Relaxed structures: ZrS2 on HfS3

In the stack, the two sheets are strained by up to about 3% to share a cell.

The stack (Hf12S56Zr10), relaxed in r2SCAN+rVV10:
78
Lattice="6.3076 0 0 -0.0519 18.0111 0 0 0 26.1132" pbc="T T F"
S 6.145 1.245 7.033
S 4.452 2.439 7.031
S 1.931 4.247 7.033
S 0.239 5.441 7.031
S 4.025 7.249 7.033
S 2.333 8.443 7.031
S 6.119 10.251 7.033
S 4.426 11.445 7.031
S 1.905 13.253 7.033
S 0.213 14.447 7.031
S 3.999 16.255 7.033
S 2.307 17.449 7.031
Hf 4.25 0.343 8.57
Hf 0.036 3.344 8.57
Hf 2.129 6.346 8.57
Hf 4.224 9.347 8.57
Hf 0.01 12.35 8.569
Hf 2.104 15.352 8.569
S 2.14 1.843 9.471
S 4.234 4.844 9.47
S 0.022 7.846 9.469
S 2.114 10.848 9.469
S 4.209 13.851 9.468
S -0.003 16.853 9.469
S 5.294 1.844 10.403
S 1.08 4.845 10.405
S 3.173 7.846 10.403
S 5.268 10.849 10.403
S 1.055 13.852 10.403
S 3.148 16.853 10.404
Hf 1.096 0.345 11.306
Hf 3.185 3.347 11.306
Hf 5.281 6.342 11.304
Hf 1.067 9.347 11.303
Hf 3.16 12.351 11.301
Hf 5.258 15.357 11.301
S 2.992 1.254 12.838
S 1.293 2.44 12.85
S 5.075 4.243 12.848
S 3.39 5.448 12.848
S 5.475 8.444 12.825
S 2.96 10.251 12.839
S 1.269 11.448 12.845
S 5.055 13.255 12.825
S 3.367 14.455 12.834
S 5.456 17.459 12.837
S 0.86 7.25 12.85
S 0.837 16.259 12.856
S 2.403 0.165 16.199
S 5.557 1.97 16.192
S 2.399 3.77 16.193
S 5.55 5.576 16.195
S 2.393 7.377 16.198
S 5.537 9.18 16.209
S 2.378 10.979 16.214
S 5.525 12.775 16.213
S 2.365 14.577 16.208
S 5.514 16.374 16.204
Zr 0.309 0.168 17.669
Zr 3.459 1.969 17.665
Zr 0.3 3.771 17.663
Zr 3.45 5.574 17.664
Zr 0.291 7.377 17.67
Zr 3.438 9.175 17.674
Zr 0.278 10.978 17.678
Zr 3.427 12.776 17.679
Zr 0.268 14.576 17.673
Zr 3.415 16.377 17.67
S 4.52 0.174 19.136
S 1.362 1.975 19.134
S 4.513 3.776 19.134
S 1.355 5.573 19.132
S 4.504 7.376 19.136
S 1.343 9.176 19.141
S 4.491 10.978 19.143
S 1.332 12.782 19.145
S 4.48 14.583 19.14
S 1.32 16.386 19.138
